Relaxed structures: Pm-3m KZnF3(110) on P42/mnm MnF2(100)

2 cells of KZnF3(110) on 3 of MnF2(100), with [1-10] along [01-1]; the film is strained by +3.8% and −0.1% in the plane and −1.5% along its normal. The learned potential PET-MAD placed the film on the substrate, for up to three pairs of terminations. DFT then relaxed up to 6 Å on each side of the interface, with the rest of the substrate held and the rest of the film rigid, and the same atoms of each slab alone.

The interface (90 F, 14 K, 24 Mn and 14 Zn atoms), relaxed in r2SCAN+rVV10:
142
Lattice="3.2897 4.8354 0 -6.5793 4.8354 0 0 0 51.84" pbc="T T F"
F 0 1.47 6.551
F -3.29 6.305 6.551
F 0 6.305 6.551
Mn -1.645 2.418 7.5
Mn 1.645 2.418 7.5
Mn -1.645 7.253 7.5
F -3.29 3.366 8.448
F 0 3.366 8.448
F -3.29 8.201 8.448
F -4.935 5.784 8.969
F -1.645 5.784 8.969
F 1.645 5.784 8.969
Mn 0 0 9.917
Mn -3.29 4.835 9.917
Mn 0 4.835 9.917
F -4.935 3.887 10.865
F -1.645 3.887 10.865
F 1.645 3.887 10.865
F 0 1.47 11.387
F -3.29 6.305 11.387
F 0 6.305 11.387
Mn -1.645 2.418 12.335
Mn 1.645 2.418 12.335
Mn -1.645 7.253 12.335
F -3.29 3.366 13.283
F 0 3.366 13.283
F -3.29 8.201 13.283
F -4.935 5.784 13.805
F -1.645 5.784 13.805
F 1.645 5.784 13.805
Mn 0 0 14.753
Mn -3.29 4.835 14.753
Mn 0 4.835 14.753
F -4.935 3.887 15.701
F -1.645 3.887 15.701
F 1.645 3.887 15.701
F 0 1.47 16.222
F -3.29 6.305 16.222
F 0 6.305 16.222
Mn -1.645 2.418 17.171
Mn 1.645 2.418 17.171
Mn -1.645 7.253 17.171
F -3.29 3.366 18.119
F 0 3.366 18.119
F -3.29 8.201 18.119
F -4.935 5.784 18.64
F -1.645 5.784 18.64
F 1.645 5.784 18.64
Mn 0 0 19.588
Mn -3.29 4.835 19.588
Mn 0 4.835 19.588
F -4.936 3.877 20.531
F -1.641 3.873 20.544
F 1.643 3.888 20.531
F -3.3 6.317 21.035
F 0.005 1.46 21.075
F 0.004 6.277 21.067
Mn -1.63 2.387 22.006
Mn 1.652 2.441 22.002
Mn -1.671 7.234 21.997
F -3.29 3.311 22.885
F -3.31 8.256 22.939
F 0.015 3.355 23.003
F -4.872 5.777 23.425
F -1.678 5.764 23.459
F 1.621 5.798 23.559
Mn -3.31 4.68 24.386
Mn -6.508 4.914 24.402
Mn -0.063 4.852 24.456
F -4.994 3.765 25.284
F -1.669 3.87 25.355
F 1.714 4.097 25.547
F 0.415 1.517 25.938
F -3.399 6.027 25.981
F -0.266 6.009 26.209
Zn -4.771 7.456 26.739
Zn -1.814 6.267 27.237
K -1.597 2.333 27.363
K -4.986 4.701 27.639
F -3.15 7.575 27.804
F 0.889 2.506 28.525
F -2.301 4.842 28.53
F -0.665 7.295 28.704
F 2.496 5.111 28.791
Zn 0.106 1.373 30.092
Zn -3.149 3.749 30.106
K 0.166 4.938 30.062
F -1.485 2.657 30.171
F -4.756 4.997 30.174
K -3.211 7.452 30.276
F 0.946 2.559 31.517
F -2.344 4.977 31.517
F 2.591 4.977 31.517
F -0.699 7.395 31.517
K -1.521 2.559 32.922
Zn 1.768 3.768 32.922
K -4.811 4.977 32.922
F 0.123 4.977 32.922
Zn -1.521 6.186 32.922
F -3.166 7.395 32.922
F 0.946 2.559 34.327
F -2.344 4.977 34.327
F 2.591 4.977 34.327
F -0.699 7.395 34.327
Zn 0.123 1.351 35.732
F -1.521 2.559 35.732
Zn -3.166 3.768 35.732
F -4.811 4.977 35.732
K 0.123 4.977 35.732
K -3.166 7.395 35.732
F 0.946 2.559 37.137
F -2.344 4.977 37.137
F 2.591 4.977 37.137
F -0.699 7.395 37.137
K -1.521 2.559 38.542
Zn 1.768 3.768 38.542
K -4.811 4.977 38.542
F 0.123 4.977 38.542
Zn -1.521 6.186 38.542
F -3.166 7.395 38.542
F 0.946 2.559 39.948
F -2.344 4.977 39.948
F 2.591 4.977 39.948
F -0.699 7.395 39.948
K 0.152 5.008 41.34
K -3.137 7.426 41.34
Zn 0.125 1.353 41.358
F -1.54 2.534 41.359
Zn -3.164 3.771 41.358
F -4.83 4.952 41.359
F 1.014 2.663 42.586
F -2.276 5.08 42.586
F 2.675 5.089 42.935
F -0.615 7.507 42.935
Zn 1.752 3.752 44.093
F 0.284 5.206 44.133
Zn -1.538 6.17 44.093
F -3.005 7.623 44.133
K -1.435 2.751 44.244
K -4.724 5.168 44.244
F 0.941 2.59 45.311
F -2.349 5.008 45.311

The strained slab of Pm-3m KZnF3(110) alone (42 F, 14 K and 14 Zn atoms), relaxed in r2SCAN+rVV10:
70
Lattice="3.2897 4.8354 0 -6.5793 4.8354 0 0 0 33.6" pbc="T T F"
F 0.947 2.597 7.229
F -2.344 5.015 7.229
K -1.431 2.754 8.257
K -4.722 5.17 8.257
F 0.275 5.182 8.42
F -3.014 7.601 8.42
Zn 1.758 3.748 8.455
Zn -1.531 6.167 8.455
F 2.69 5.095 9.585
F -0.598 7.514 9.584
F 1.026 2.655 9.956
F -2.264 5.074 9.957
Zn 0.131 1.341 11.173
F -1.537 2.519 11.176
Zn -3.158 3.759 11.173
F -4.827 4.936 11.176
K 0.159 4.995 11.209
K -3.129 7.413 11.209
F 0.955 2.547 12.587
F -2.335 4.965 12.587
F 2.599 4.965 12.587
F -0.69 7.383 12.587
K -1.513 2.547 13.992
Zn 1.777 3.756 13.992
K -4.802 4.965 13.992
F 0.132 4.965 13.992
Zn -1.513 6.174 13.992
F -3.158 7.383 13.992
F 0.955 2.547 15.398
F -2.335 4.965 15.398
F 2.599 4.965 15.398
F -0.69 7.383 15.398
Zn 0.132 1.339 16.803
F -1.513 2.547 16.803
Zn -3.158 3.756 16.803
F -4.802 4.965 16.803
K 0.132 4.965 16.803
K -3.158 7.383 16.803
F 0.955 2.547 18.208
F -2.335 4.965 18.208
F 2.599 4.965 18.208
F -0.69 7.383 18.208
K -1.513 2.547 19.613
Zn 1.777 3.756 19.613
K -4.802 4.965 19.613
F 0.132 4.965 19.613
Zn -1.513 6.174 19.613
F -3.158 7.383 19.613
F 0.955 2.547 21.018
F -2.335 4.965 21.018
F 2.599 4.965 21.018
F -0.69 7.383 21.018
Zn 0.134 1.341 22.429
F -1.531 2.522 22.43
Zn -3.156 3.759 22.429
F -4.821 4.94 22.43
K 0.161 4.996 22.411
K -3.129 7.414 22.411
F 1.023 2.651 23.657
F -2.267 5.068 23.657
F 2.683 5.077 24.006
F -0.606 7.495 24.006
Zn 1.761 3.74 25.164
F 0.293 5.194 25.204
Zn -1.529 6.158 25.164
F -2.997 7.611 25.204
K -1.426 2.738 25.315
K -4.715 5.156 25.315
F 0.949 2.578 26.382
F -2.341 4.996 26.382
